Relaxed structures: GaAs0.5Sb0.5/In0.0625Al0.875Ga0.0625As on In0.09Ga0.91As(001)

Each layer is strained to the substrate's lattice, and an alloy is one quasirandom cell.

Bulk GaAs0.5Sb0.5, strained in its (001) plane (8 As, 16 Ga and 8 Sb atoms), relaxed in r2SCAN+rVV10:
32
Lattice="8.0469 0 0 0 8.0469 0 0 0 12.0791" pbc="T T T"
Ga 7.942 3.918 0.751
Ga 8.041 0.091 0.859
Ga 4.143 4.026 0.864
Ga 4.021 0.004 0.969
As 1.974 0.039 2.321
As 6.066 0.027 2.318
Sb 1.984 4.002 2.307
As 6.08 3.99 2.32
Ga 6.129 6.036 3.679
Ga 6.044 2.003 3.776
Ga 1.903 6.144 3.776
Ga 2.011 1.919 3.869
As 4.057 1.967 5.229
As 8.02 1.981 5.232
Sb 4.047 6.062 5.242
As 8.008 6.073 5.228
Ga 8.042 4.026 6.58
Ga 7.957 0.006 6.691
Ga 4.021 3.904 6.684
Ga 4.129 0.104 6.797
As 6.078 0.048 8.245
Sb 6.066 3.994 8.249
Sb 1.987 0.035 8.266
Sb 1.974 3.98 8.254
Ga 6.037 6.151 9.694
Ga 6.134 1.912 9.815
Ga 2.019 6.027 9.815
Ga 1.896 2.01 9.936
Sb 4.052 1.98 11.38
As 7.999 1.969 11.383
Sb 4.067 6.073 11.375
Sb 8.011 6.061 11.363

Bulk In0.0625Al0.875Ga0.0625As, strained in its (001) plane (14 Al, 16 As, 1 Ga and 1 In atoms), relaxed in r2SCAN+rVV10:
32
Lattice="8.0469 0 0 0 8.0469 0 0 0 11.3814" pbc="T T T"
Al 0 4.025 0.709
Al 4.024 4.025 0.712
Al -0.001 8.045 0.712
Al 4.024 8.045 0.715
As 2.012 0.002 2.131
As 6.035 0.001 2.133
As 2.023 4.019 2.109
As 6.025 4.023 2.111
Al 2.029 2.024 3.537
Al 6.019 2.025 3.533
Ga 2.027 6.021 3.531
Al 6.018 6.022 3.529
As 0 2.109 4.893
As 8.044 5.941 4.896
As 4.024 2.011 4.98
As 4.025 6.035 4.98
In 0.001 0.001 6.403
Al 4.021 0 6.402
Al 0.003 4.023 6.401
Al 4.022 4.023 6.401
As 2.012 4.023 7.825
As 6.036 4.025 7.823
As 2.109 0 7.912
As 5.937 0 7.911
Al 2.025 2.029 9.272
Al 6.022 2.029 9.271
Al 2.025 6.018 9.271
Al 6.022 6.019 9.27
As 0.001 2.012 10.672
As 4.023 2.023 10.695
As 0 6.035 10.67
As 4.024 6.024 10.693

A superlattice of the two layers (21 Al, 38 As, 26 Ga, 1 In and 10 Sb atoms), relaxed in r2SCAN:
96
Lattice="8.0469 0 0 0 8.0469 0 0 0 35.2065" pbc="T T T"
Ga 7.981 4 0.74
Ga 4.025 -0.001 0.838
Ga 8.045 0.023 0.815
Ga 4.102 4.027 0.769
As 6.048 0.012 2.247
As 6.055 4.007 2.241
As 1.997 0.022 2.257
Sb 2.004 4.014 2.299
Ga 6.096 6.035 3.638
Ga 6.041 2.006 3.704
Ga 2.012 1.905 3.822
Ga 1.923 6.155 3.758
As 4.062 1.962 5.192
As 8.014 1.978 5.187
Sb 4.047 6.064 5.244
As 7.998 6.075 5.182
Ga 8.04 4.027 6.553
Ga 7.959 0.005 6.666
Ga 4.022 3.892 6.671
Ga 4.134 0.112 6.787
As 6.084 0.051 8.237
Sb 1.971 3.977 8.244
Sb 6.068 3.995 8.241
Sb 1.987 0.037 8.26
Ga 6.036 6.155 9.697
Ga 6.133 1.912 9.817
Ga 2.023 6.026 9.819
Ga 1.895 2.011 9.941
Sb 4.054 1.979 11.4
As 7.996 1.963 11.393
Sb 4.071 6.077 11.397
Sb 8.011 6.062 11.375
Ga 7.935 3.912 12.844
Ga 8.044 0.09 12.967
Ga 4.157 4.026 12.973
Ga 4.018 0.007 13.091
As 6.075 0.033 14.446
Sb 1.979 3.998 14.391
As 6.091 3.985 14.448
As 1.965 0.048 14.454
Ga 6.147 6.039 15.813
Ga 6.049 2.001 15.933
Ga 1.882 6.123 15.879
Ga 2.006 1.95 15.999
Sb 4.032 6.054 17.325
As 4.041 1.982 17.384
As 8.034 1.996 17.408
As 8.021 6.052 17.397
Al 8.026 0.002 18.845
Al 4.023 3.935 18.844
Al 8.044 4.022 18.809
Al 4.043 0.078 18.913
As 2.012 4.001 20.242
As 6.032 4.008 20.248
As 1.996 0.015 20.282
As 6.052 0.014 20.32
Al 2.011 2.025 21.708
Al 6.034 2.036 21.717
Ga 2.03 6.016 21.676
Al 6.015 6.011 21.685
As 4.02 2.013 23.148
As 0.002 2.112 23.093
As 8.045 5.935 23.059
As 4.024 6.032 23.145
Al 4.02 -0.001 24.582
Al 0.004 4.031 24.592
Al 4.02 4.023 24.581
In 0 8.037 24.592
As 2.015 4.026 26.017
As 6.032 4.028 26.015
As 2.113 8.045 26.109
As 5.932 8.045 26.108
Al 2.029 2.034 27.474
Al 6.017 2.033 27.476
Al 2.029 6.014 27.476
Al 6.017 6.016 27.478
As 0.003 2.019 28.878
As 4.02 2.036 28.916
As 0.002 6.029 28.878
As 4.021 6.011 28.913
Al 0.009 -0.001 30.297
Al 0 4.025 30.318
Al 4.017 8.043 30.303
Al 4.024 4.028 30.353
As 2.013 0.001 31.735
As 6.037 8.045 31.7
As 2.005 4.022 31.755
As 6.043 4.026 31.755
Al 6.028 1.988 33.138
Al 6.042 6.06 33.147
Al 2.02 2.007 33.168
Ga 2.009 6.038 33.179
As 8.033 1.989 34.546
As 4.038 1.995 34.581
As 4.042 6.055 34.581
As 8.032 6.055 34.588
